Relaxed structures from a DFT study of these cases:
- the reaction MoCl5 → MoCl4* + Cl* at a full inhibitor layer of 3-hexyne (bound by hexyne → C6H9* + ½ H2; 3.4 per nm²) on bare W(110)
- MoCl5 adsorbed on a full inhibitor layer of 3-hexyne (bound by hexyne → C6H9* + ½ H2; 3.4 per nm²), less one molecule per cell, on bare W(110)
- MoCl5 adsorbed on a full inhibitor layer of 3-hexyne (bound by hexyne → C6H9* + ½ H2; 3.4 per nm²) on bare W(110)

They can include metastable forms and reference structures, such as a clean host or a free molecule. Learned potentials proposed many of the starting structures, and made any amorphous part.

A slab (C24Cl5H36MoW84, net moment 0.9 μB), relaxed in r2SCAN+rVV10 with the first 42 atoms held:
150
Lattice="12.9382 0 0 -5.9863 11.47 0 0 0 25" pbc="T T F"
W 3.862 0.273 6
W 11.586 0.819 6
W 6.373 1.365 6
W 1.159 1.912 6
W 8.883 2.458 6
W 3.669 3.004 6
W -1.545 3.55 6
W 6.179 4.096 6
W 0.965 4.643 6
W 8.69 5.189 6
W 3.476 5.735 6
W -1.738 6.281 6
W 5.986 6.827 6
W 0.772 7.374 6
W 8.497 7.92 6
W 3.283 8.466 6
W -1.931 9.012 6
W 5.793 9.558 6
W 0.579 10.104 6
W -4.635 10.651 6
W 3.09 11.197 6
W 0 0 8.235
W 7.724 0.546 8.235
W 2.51 1.092 8.235
W 10.235 1.639 8.235
W 5.021 2.185 8.235
W -0.193 2.731 8.235
W 7.531 3.277 8.235
W 2.317 3.823 8.235
W 10.042 4.37 8.235
W 4.828 4.916 8.235
W -0.386 5.462 8.235
W 7.338 6.008 8.235
W 2.124 6.554 8.235
W -3.09 7.101 8.235
W 4.635 7.647 8.235
W -0.579 8.193 8.235
W 7.145 8.739 8.235
W 1.931 9.285 8.235
W -3.283 9.832 8.235
W 4.441 10.378 8.235
W -0.772 10.924 8.235
W 6.368 1.372 10.433
W 3.675 3.021 10.428
W -1.716 6.282 10.445
W 3.86 0.272 10.477
W 11.566 0.806 10.487
W 1.163 1.905 10.485
W 8.886 2.457 10.459
W -1.53 3.557 10.471
W 6.179 4.101 10.494
W 0.978 4.657 10.498
W 8.68 5.166 10.471
W 3.477 5.739 10.463
W 5.992 6.837 10.511
W 0.779 7.382 10.49
W 8.495 7.919 10.468
W 3.301 8.479 10.503
W -1.935 9 10.478
W 5.8 9.579 10.458
W 0.567 10.094 10.479
W -4.639 10.632 10.461
W 3.065 11.202 10.46
W 7.689 0.545 12.605
W 2.529 1.105 12.607
W 10.223 1.716 12.633
W 2.351 3.791 12.645
W 10.006 4.347 12.636
W -3.036 7.028 12.554
W -0.755 10.956 12.638
W 0.059 0.041 12.712
W 5.003 2.157 12.655
W -0.184 2.74 12.669
W 7.525 3.311 12.689
W 4.848 4.925 12.677
W -0.365 5.443 12.698
W 2.201 6.575 12.738
W 4.642 7.681 12.667
W -0.539 8.175 12.744
W 7.119 8.778 12.722
W -3.27 9.784 12.676
W 4.447 10.414 12.738
W 7.303 5.981 12.758
W 1.889 9.297 12.757
C 9.354 0.496 14.169
C 5.747 3.446 14.167
C 0.654 3.992 14.227
C 1.4 5.203 14.151
C 5.394 9.037 14.241
C 6.13 10.255 14.195
C 2.791 10.671 14.164
C 6.532 4.618 14.385
Cl 7.872 7.526 14.731
Cl -2.493 5.586 14.8
Mo -2.684 8.22 14.813
Cl -2.198 10.662 14.79
C 5.128 2.323 14.872
C 2.116 6.149 14.982
C 2.089 9.788 15.034
C 6.735 11.312 14.97
H 10.535 1.995 15.136
H 3.184 3.163 15.247
Cl -0.411 7.983 15.173
H 12.032 0.622 15.264
H 5.848 1.637 15.312
H 4.005 7.889 15.333
C 9.752 1.264 15.419
H -0.586 2.728 15.434
H 8.183 2.727 15.358
H 4.1 5.325 15.363
H 2.63 8.924 15.398
H 1.48 6.87 15.481
C 4.974 8.354 15.522
C 0.301 3.357 15.575
H 0.537 11.166 15.642
C 3.872 2.448 15.698
H 5.645 7.515 15.706
H 3.358 1.488 15.756
H 1.104 2.659 15.833
C 6.886 4.98 15.837
H 7.978 4.992 15.907
C 3.213 5.668 15.904
H -4.619 10.135 15.873
H 6.592 6.011 16.018
C -5.167 11.062 16.03
H 1.543 0.406 16.085
H 10.23 0.584 16.13
C 8.646 2.059 16.087
C 1.191 10.406 16.076
H 7.873 1.416 16.5
H 2.878 4.836 16.528
H -0.681 5.075 16.506
H 3.522 6.46 16.588
H 0.569 9.68 16.592
H 4.346 10.117 16.629
H 4.066 2.765 16.729
C 0.05 4.306 16.745
C 4.919 9.203 16.785
H 1.81 10.888 16.842
H 9.055 2.673 16.893
H 6.466 3.109 16.917
C 6.313 4.181 17
H -5.635 10.989 17.018
H 5.247 4.364 17.118
H 0.963 4.806 17.06
H 5.921 9.468 17.118
Cl -3.142 8.113 17.195
H -0.327 3.735 17.597
H 4.437 8.639 17.586
H 6.805 4.522 17.914

A slab (C24Cl5H36MoW84, net moment 0.9 μB), relaxed in r2SCAN+rVV10 with the first 42 atoms held:
150
Lattice="12.9382 0 0 -5.9863 11.47 0 0 0 25" pbc="T T F"
W 3.862 0.273 6
W 11.586 0.819 6
W 6.373 1.365 6
W 1.159 1.912 6
W 8.883 2.458 6
W 3.669 3.004 6
W -1.545 3.55 6
W 6.179 4.096 6
W 0.965 4.643 6
W 8.69 5.189 6
W 3.476 5.735 6
W -1.738 6.281 6
W 5.986 6.827 6
W 0.772 7.374 6
W 8.497 7.92 6
W 3.283 8.466 6
W -1.931 9.012 6
W 5.793 9.558 6
W 0.579 10.104 6
W -4.635 10.651 6
W 3.09 11.197 6
W 0 0 8.235
W 7.724 0.546 8.235
W 2.51 1.092 8.235
W 10.235 1.639 8.235
W 5.021 2.185 8.235
W -0.193 2.731 8.235
W 7.531 3.277 8.235
W 2.317 3.823 8.235
W 10.042 4.37 8.235
W 4.828 4.916 8.235
W -0.386 5.462 8.235
W 7.338 6.008 8.235
W 2.124 6.554 8.235
W -3.09 7.101 8.235
W 4.635 7.647 8.235
W -0.579 8.193 8.235
W 7.145 8.739 8.235
W 1.931 9.285 8.235
W -3.283 9.832 8.235
W 4.441 10.378 8.235
W -0.772 10.924 8.235
W 6.37 1.373 10.435
W 3.674 3.022 10.429
W -1.716 6.284 10.444
W 3.86 0.274 10.477
W 11.567 0.804 10.487
W 1.163 1.905 10.486
W 8.887 2.456 10.458
W -1.53 3.558 10.472
W 6.179 4.101 10.494
W 0.978 4.655 10.498
W 8.68 5.167 10.471
W 3.476 5.739 10.464
W 5.992 6.835 10.509
W 0.779 7.382 10.492
W 8.496 7.919 10.466
W 3.299 8.478 10.504
W -1.935 9.002 10.475
W 5.8 9.577 10.458
W 0.568 10.095 10.48
W -4.639 10.633 10.46
W 3.065 11.2 10.462
W 7.693 0.545 12.61
W 2.527 1.107 12.608
W 10.222 1.712 12.628
W 2.348 3.796 12.645
W 10.006 4.342 12.633
W -3.032 7.032 12.553
W -0.754 10.964 12.637
W 0.053 0.035 12.716
W 5.005 2.162 12.655
W -0.188 2.735 12.674
W 7.53 3.309 12.691
W 4.848 4.924 12.68
W -0.378 5.447 12.703
W 2.196 6.574 12.743
W 4.641 7.675 12.663
W -0.54 8.188 12.742
W 7.123 8.772 12.718
W -3.272 9.788 12.669
W 4.448 10.41 12.737
W 7.307 5.98 12.757
W 1.893 9.297 12.763
C 1.365 5.215 14.149
C 9.374 0.504 14.181
C 5.761 3.443 14.168
C 0.653 3.982 14.219
C 5.391 9.014 14.236
C 6.132 10.229 14.193
C 2.798 10.681 14.164
C 6.536 4.62 14.387
Cl 7.878 7.525 14.733
Cl -2.437 5.631 14.764
Mo -2.69 8.253 14.804
Cl -2.225 10.702 14.777
C 5.142 2.321 14.873
C 2.073 6.157 14.989
C 2.124 9.789 15.044
C 6.715 11.296 14.97
Cl -0.417 8.065 15.174
H 11.982 0.575 15.268
H 5.858 1.626 15.306
H 10.582 1.914 15.264
H 3.233 3.208 15.253
H 3.998 7.875 15.34
H -0.255 2.437 15.414
H 8.324 2.829 15.371
H 1.436 6.902 15.449
H 2.689 8.936 15.396
C 9.746 1.226 15.471
H 4.006 5.269 15.461
C 4.985 8.307 15.511
C 0.392 3.308 15.567
H 5.631 7.44 15.644
H 3.347 1.522 15.747
C 3.892 2.465 15.701
H 0.487 11.058 15.689
C 6.899 4.979 15.839
H 1.348 2.886 15.886
H 7.991 4.982 15.905
H -4.61 10.167 15.885
C 3.119 5.667 15.962
H 6.617 6.012 16.023
C -5.184 11.079 16.035
H 1.5 0.446 16.087
C 8.637 2.061 16.081
C 1.236 10.382 16.11
H 10.125 0.497 16.194
H 7.768 1.46 16.336
H -1.252 4.304 16.605
H 2.72 4.876 16.605
H 3.44 6.47 16.625
H 4.092 2.767 16.735
C -0.174 4.177 16.689
H 0.276 5.17 16.697
H 0.717 9.627 16.694
H 4.457 10.054 16.693
C 5.004 9.117 16.799
H 1.85 10.953 16.815
H 6.461 3.113 16.919
H 8.99 2.562 16.986
C 6.321 4.186 17.003
H -5.655 10.998 17.021
H 5.257 4.383 17.124
H 6.026 9.339 17.101
Cl -3.148 8.155 17.186
H 4.534 8.543 17.601
H 0.029 3.703 17.652
H 6.819 4.522 17.916
